Relaxed structures from a DFT study of gaseous Mo(NH2)4; name: tetraamidomolybdenum

They can include metastable forms and fragments. An ion may have rearranged or come apart. Learned potentials proposed many of the starting structures.

The neutral form of Mo(NH2)4 (8 H, 1 Mo and 4 N atoms, singlet), relaxed in ωB97X-D3(BJ):
13
pbc="F F F"
Mo 0 -0.001 0.001
N -0.705 -1.587 -0.839
H -1.152 -2.345 -0.333
H -0.947 -1.648 -1.822
N -1.387 1.279 0.399
H -1.787 1.91 -0.287
H -2.004 1.215 1.201
N 0.843 -0.513 1.658
H 1.046 0.134 2.412
H 1.396 -1.355 1.777
N 1.248 0.822 -1.217
H 1.901 0.302 -1.794
H 1.548 1.789 -1.156

The cation of Mo(NH2)4 (8 H, 1 Mo and 4 N atoms, charge +1, doublet), relaxed in ωB97X-D3(BJ):
13
pbc="F F F"
Mo 0 0 0
N -0.935 -1.632 0.134
H -0.582 -2.513 -0.229
H -1.929 -1.695 0.335
N 1.831 -0.391 0.222
H 2.578 0.228 -0.08
H 2.182 -1.093 0.868
N -0.714 1.156 1.307
H -1.013 0.846 2.228
H -0.607 2.167 1.282
N -0.183 0.868 -1.664
H -0.988 1.435 -1.915
H 0.36 0.624 -2.488

The anion of Mo(NH2)4 (8 H, 1 Mo and 4 N atoms, charge -1, doublet), relaxed in ωB97X-D3(BJ):
13
pbc="F F F"
Mo -0.001 0.001 0.002
N 0.123 -1.828 -0.845
H -0.174 -2.684 -0.391
H 0.136 -1.992 -1.845
N -0.573 1.79 0.741
H -0.752 2.608 0.169
H -1.061 1.91 1.621
N -0.121 -0.829 1.839
H -0.103 -0.298 2.702
H 0.154 -1.781 2.05
N 0.57 0.868 -1.73
H 1.032 0.377 -2.486
H 0.77 1.857 -1.829
